Relaxed structures from a DFT study of cleavage through a sheet of Sc on Al sites in the (10-10) plane of AlN (P63mc); wurtzite structure, 1.62 Sc per nm² or 1 per 4 primitive cells of the plane, neutral cell, cut between atomic planes 1.79 Å apart, with Al and N outermost on both sides

They can include metastable forms, forms that only their symmetry keeps from distorting, and reference structures, such as a clean host or a free molecule. Many lattices were held, and may come from another functional. Learned potentials proposed many of the starting structures, and made any amorphous part.

A slab (31 Al, 32 N and 1 Sc atoms), relaxed in r2SCAN with the first 16 atoms held:
64
Lattice="6.2097 -4.9754 0 6.2097 4.9754 0 0 0 21.5" pbc="T T F"
N 6.21 -4.375 9.835
Al 3.105 -2.476 9.835
Al 6.21 -2.476 9.835
Al 9.314 -2.476 9.835
N 3.105 0.6 9.835
N 6.21 0.6 9.835
N 9.314 0.6 9.835
Al 6.21 2.499 9.835
Al 6.21 -4.964 11.628
N 3.105 -1.887 11.628
N 6.21 -1.887 11.628
N 9.314 -1.887 11.628
Al 3.105 0.011 11.628
Al 6.21 0.011 11.628
Al 9.314 0.011 11.628
N 6.21 3.088 11.628
N 3.105 -2.376 6.307
N 6.21 -2.376 6.307
N 9.315 -2.376 6.307
N 6.21 2.6 6.308
Al 6.21 -4.103 6.572
Al 3.105 0.872 6.572
Al 6.21 0.872 6.572
Al 9.314 0.872 6.572
Al 4.657 -1.786 7.027
Al 7.762 -1.786 7.027
Al 4.657 3.19 7.028
Al 7.762 3.19 7.028
N 1.552 0.107 7.106
N 4.657 0.107 7.106
N 7.762 0.107 7.106
N 10.867 0.107 7.106
N 4.657 -1.899 8.983
N 7.762 -1.899 8.983
Al 1.552 -0.028 9.02
Al 4.657 -0.029 9.02
Al 7.762 -0.029 9.02
Al 10.867 -0.028 9.02
N 4.657 3.077 8.984
N 7.762 3.077 8.984
Al 4.67 -2.497 12.506
Al 7.749 -2.497 12.506
N 1.55 0.586 12.512
N 4.658 0.605 12.504
N 7.761 0.605 12.504
N 10.869 0.586 12.512
Al 4.659 2.495 12.473
Al 7.76 2.495 12.473
N 4.596 -1.863 14.298
N 7.823 -1.863 14.298
N 4.694 3.102 14.323
N 7.725 3.102 14.323
Al 4.628 0.012 14.357
Al 7.791 0.012 14.357
Al 1.528 0.05 14.39
Al 10.891 0.05 14.39
Al 6.21 2.296 14.949
Al 3.138 2.358 14.911
Al 9.281 2.358 14.911
N 6.21 -4.313 15.182
N 6.21 0.526 15.168
N 3.098 0.614 15.162
N 9.321 0.614 15.162
Sc 6.21 -2.404 15.463

A periodic cell of the crystal with a sheet of the guest (31 Al, 32 N and 1 Sc atoms), relaxed in r2SCAN with its height free:
64
Lattice="6.2097 -4.9754 0 6.2097 4.9754 0 0 0 10.8252" pbc="T T T"
N 3.111 -1.888 0.893
N 9.311 -1.888 0.893
Al 3.104 0.015 0.897
Al 6.211 0.036 0.941
Al 9.318 0.015 0.897
N 6.211 3.057 0.9
Al 6.211 4.958 0.905
N 6.211 -1.838 1.06
Al 4.647 -2.476 1.842
Al 7.776 -2.476 1.842
N 1.551 0.596 1.805
N 4.644 0.61 1.813
N 7.779 0.61 1.813
N 10.871 0.596 1.805
Al 4.653 2.501 1.805
Al 7.77 2.501 1.805
N 4.645 -1.888 3.629
N 7.777 -1.888 3.629
Al 1.553 0.013 3.605
Al 4.654 0.01 3.608
Al 7.768 0.01 3.608
Al 10.869 0.013 3.605
N 4.663 3.09 3.596
N 7.759 3.09 3.596
N 6.211 -4.372 4.508
Al 3.092 -2.477 4.504
Al 6.211 -2.472 4.511
N 3.104 0.602 4.505
N 6.211 0.598 4.504
N 9.318 0.602 4.505
Al 3.121 2.499 4.504
Al 6.211 2.5 4.501
Al 6.211 -4.959 6.306
N 3.087 -1.884 6.283
N 6.211 -1.891 6.312
N 9.335 -1.884 6.283
Al 3.105 0.012 6.299
Al 6.211 0.012 6.304
Al 9.317 0.012 6.299
N 6.211 3.094 6.296
Al 4.63 -2.475 7.179
Al 7.793 -2.475 7.179
N 1.556 0.596 7.214
N 4.658 0.611 7.194
N 7.764 0.611 7.194
N 10.866 0.596 7.214
Al 4.664 2.503 7.198
Al 7.758 2.503 7.198
N 4.525 -1.836 8.928
N 7.897 -1.836 8.928
Al 1.556 -0.019 9.009
Al 4.626 0.038 8.99
Al 7.797 0.038 8.99
Al 10.866 -0.019 9.009
N 4.679 3.057 9.005
N 7.743 3.057 9.005
N 6.211 -4.479 9.923
Sc 6.211 -2.406 9.923
N 6.211 0.541 9.924
N 3.091 0.606 9.925
N 9.331 0.606 9.925
Al 3.135 2.501 9.912
Al 6.211 2.479 9.921
Al 9.288 2.501 9.912
